Relaxed structures: Im-3m W(110) on P42/m La2Pd2O5(100)

11 cells of W(110) on 2 of La2Pd2O5(100), with [3-3-1] along [010]; the film is strained by +0.3% and −3.7% in the plane and +1.5% along its normal. The learned potential PET-MAD placed the film on the substrate, for up to three pairs of terminations. DFT then relaxed up to 6 Å on each side of the interface, with the rest of the substrate held and the rest of the film rigid, and the same atoms of each slab alone.

The interface (La32O80Pd32W66), relaxed in r2SCAN+rVV10:
210
Lattice="0 6.6778 0 -11.2216 0 0 0 0 53.76" pbc="T T F"
O -7.139 0.408 7.144
O -1.528 0.408 7.144
La -5.772 1.923 7.849
La -0.161 1.923 7.849
O -6.981 3.913 8.419
O -1.371 3.913 8.419
O -9.805 3.99 8.369
O -4.194 3.99 8.369
La -8.243 5.958 8.675
La -2.632 5.958 8.675
Pd -8.46 2.702 9.135
Pd -2.849 2.702 9.135
O -9.842 1.311 9.664
O -4.231 1.311 9.664
Pd -11.174 4.626 9.702
Pd -5.563 4.626 9.702
O -7.08 1.349 9.791
O -1.47 1.349 9.791
O -7.036 5.35 10.935
O -1.426 5.35 10.935
Pd -5.613 2.057 11.013
Pd -0.002 2.057 11.013
O -9.751 5.348 10.972
O -4.14 5.348 10.972
Pd -8.397 3.996 11.626
Pd -2.786 3.996 11.626
La -8.425 0.708 11.921
La -2.814 0.708 11.921
O -9.839 2.719 12.345
O -4.229 2.719 12.345
O -6.96 2.724 12.365
O -1.349 2.724 12.365
La -5.611 4.918 12.968
La 0 4.918 12.968
O -9.819 0 13.681
O -7.013 0 13.681
O -4.208 0 13.681
O -1.403 0 13.681
La -5.611 1.76 14.394
La 0 1.76 14.394
O -9.862 3.973 15.019
O -6.971 3.973 15.019
O -4.251 3.973 15.019
O -1.36 3.973 15.019
La -8.416 5.965 15.441
La -2.805 5.965 15.441
Pd -8.416 2.705 15.745
Pd -2.805 2.705 15.745
O -9.776 1.339 16.386
O -7.056 1.339 16.386
O -4.165 1.339 16.386
O -1.445 1.339 16.386
Pd -5.611 4.614 16.386
Pd 0 4.614 16.386
Pd -5.611 2.064 17.654
Pd 0 2.064 17.654
O -9.776 5.339 17.654
O -7.056 5.339 17.654
O -4.165 5.339 17.654
O -1.445 5.339 17.654
Pd -8.416 3.973 18.294
Pd -2.805 3.973 18.294
La -8.416 0.713 18.599
La -2.805 0.713 18.599
O -9.862 2.705 19.02
O -6.971 2.705 19.02
O -4.251 2.705 19.02
O -1.36 2.705 19.02
La -5.611 4.918 19.646
La 0 4.918 19.646
O -9.819 0 20.359
O -7.013 0 20.359
O -4.208 0 20.359
O -1.403 0 20.359
La -5.611 1.76 21.072
La 0 1.76 21.072
O -9.862 3.973 21.697
O -6.971 3.973 21.697
O -4.251 3.973 21.697
O -1.36 3.973 21.697
La -8.416 5.965 22.118
La -2.805 5.965 22.118
Pd -8.416 2.705 22.423
Pd -2.805 2.705 22.423
O -9.776 1.339 23.063
O -7.056 1.339 23.063
O -4.165 1.339 23.063
O -1.445 1.339 23.063
Pd -5.611 4.614 23.064
Pd 0 4.614 23.064
Pd -5.611 2.064 24.331
Pd 0 2.064 24.331
O -9.776 5.339 24.332
O -7.056 5.339 24.332
O -4.165 5.339 24.332
O -1.445 5.339 24.332
Pd -8.416 3.973 24.972
Pd -2.805 3.973 24.972
La -8.416 0.713 25.277
La -2.805 0.713 25.277
O -9.862 2.705 25.698
O -6.971 2.705 25.698
O -4.251 2.705 25.698
O -1.36 2.705 25.698
La -5.611 4.918 26.323
La 0 4.918 26.323
O -9.819 0 27.037
O -7.013 0 27.037
O -4.208 0 27.037
O -1.403 0 27.037
La -5.611 1.76 27.75
La 0 1.76 27.75
O -9.859 3.957 28.369
O -6.973 3.953 28.388
O -4.268 3.974 28.358
O -1.353 3.971 28.358
La -8.414 5.95 28.792
La -2.805 5.969 28.781
Pd -8.424 2.684 29.116
Pd -2.812 2.698 29.07
O -4.149 1.314 29.731
O -1.481 1.317 29.736
Pd -11.215 4.679 29.698
Pd -5.613 4.665 29.718
O -9.757 1.3 29.77
O -7.115 1.281 29.782
Pd -5.625 1.985 30.983
Pd -0.022 2.003 30.991
O -9.744 5.419 30.999
O -4.16 5.444 30.978
O -1.456 5.455 30.981
O -7.034 5.399 31.063
Pd -2.804 4.034 31.557
Pd -8.404 4.002 31.687
La -8.452 0.78 31.963
La -2.867 0.767 31.983
O -4.189 2.683 32.223
O -1.439 2.69 32.261
O -6.998 2.627 32.374
O -9.854 2.661 32.36
La -0.012 4.594 32.705
La -5.555 4.545 32.766
O -4.305 0.053 34.03
O -10.647 6.659 34.154
W -8.987 0.325 35.443
W -0.832 0.941 35.443
W -7.012 2.147 35.415
W -2.931 5.774 35.415
W -5.965 6.424 35.442
W -3.902 1.559 35.476
W -9.991 2.831 35.471
W -1.901 3.353 35.507
W -7.964 4.612 35.504
W -11.061 5.161 35.633
W -4.955 3.9 35.655
W -7.478 0.035 37.725
W -10.547 0.642 37.718
W -2.389 1.228 37.704
W -5.451 1.83 37.714
W -8.501 2.444 37.69
W -0.347 3.038 37.72
W -3.381 3.669 37.739
W -6.477 4.277 37.744
W -9.511 4.883 37.73
W -1.369 5.491 37.74
W -4.406 6.109 37.72
W -9.009 0.331 39.99
W -0.85 0.935 39.999
W -3.91 1.541 39.991
W -6.972 2.151 40.001
W -10.031 2.754 39.994
W -1.868 3.36 39.996
W -4.932 3.97 39.998
W -7.994 4.572 39.995
W -11.055 5.185 39.991
W -2.894 5.791 39.999
W -5.953 6.4 39.995
W -7.482 0.024 42.262
W -10.543 0.631 42.262
W -2.381 1.238 42.262
W -5.442 1.845 42.262
W -8.502 2.452 42.262
W -0.341 3.059 42.262
W -3.402 3.666 42.262
W -6.462 4.273 42.262
W -9.523 4.88 42.262
W -1.361 5.488 42.262
W -4.422 6.095 42.262
W -9.016 0.326 44.518
W -0.855 0.933 44.518
W -3.915 1.54 44.518
W -6.976 2.148 44.518
W -10.036 2.755 44.518
W -1.875 3.362 44.518
W -4.935 3.969 44.518
W -7.996 4.576 44.518
W -11.056 5.183 44.518
W -2.895 5.79 44.518
W -5.956 6.397 44.518
W -7.492 0.021 46.703
W -10.553 0.629 46.703
W -2.391 1.236 46.703
W -5.452 1.843 46.703
W -8.512 2.45 46.703
W -0.351 3.057 46.703
W -3.412 3.664 46.703
W -6.472 4.271 46.703
W -9.532 4.878 46.703
W -1.371 5.485 46.703
W -4.432 6.092 46.703

The strained slab of Im-3m W(110) alone (W66), relaxed in r2SCAN+rVV10:
66
Lattice="0 6.6778 0 -11.2216 0 0 0 0 25.6" pbc="T T F"
W -9.025 0.345 7.181
W -0.863 0.952 7.181
W -3.924 1.559 7.181
W -6.984 2.166 7.181
W -10.045 2.773 7.181
W -1.884 3.38 7.181
W -4.944 3.987 7.181
W -8.004 4.595 7.181
W -11.065 5.202 7.181
W -2.904 5.809 7.181
W -5.964 6.415 7.181
W -7.497 0.042 9.391
W -10.557 0.649 9.391
W -2.396 1.256 9.391
W -5.456 1.863 9.391
W -8.517 2.47 9.391
W -0.356 3.077 9.391
W -3.416 3.684 9.391
W -6.476 4.291 9.391
W -9.537 4.898 9.391
W -1.376 5.505 9.391
W -4.436 6.112 9.391
W -9.027 0.345 11.665
W -0.866 0.952 11.665
W -3.927 1.559 11.665
W -6.987 2.166 11.665
W -10.047 2.773 11.665
W -1.886 3.381 11.665
W -4.947 3.988 11.665
W -8.007 4.595 11.665
W -11.068 5.202 11.665
W -2.906 5.809 11.665
W -5.967 6.416 11.665
W -7.498 0.042 13.934
W -10.559 0.649 13.934
W -2.397 1.256 13.934
W -5.458 1.863 13.934
W -8.518 2.47 13.934
W -0.357 3.077 13.934
W -3.418 3.684 13.934
W -6.478 4.291 13.934
W -9.538 4.898 13.934
W -1.377 5.506 13.934
W -4.438 6.112 13.934
W -9.032 0.344 16.189
W -0.871 0.951 16.189
W -3.931 1.558 16.189
W -6.992 2.166 16.189
W -10.052 2.773 16.189
W -1.891 3.38 16.189
W -4.951 3.987 16.189
W -8.012 4.594 16.189
W -11.072 5.201 16.189
W -2.911 5.808 16.189
W -5.971 6.415 16.189
W -7.508 0.039 18.374
W -10.569 0.647 18.374
W -2.407 1.254 18.374
W -5.468 1.861 18.374
W -8.528 2.468 18.374
W -0.367 3.075 18.374
W -3.427 3.682 18.374
W -6.488 4.289 18.374
W -9.548 4.896 18.374
W -1.387 5.503 18.374
W -4.448 6.11 18.374
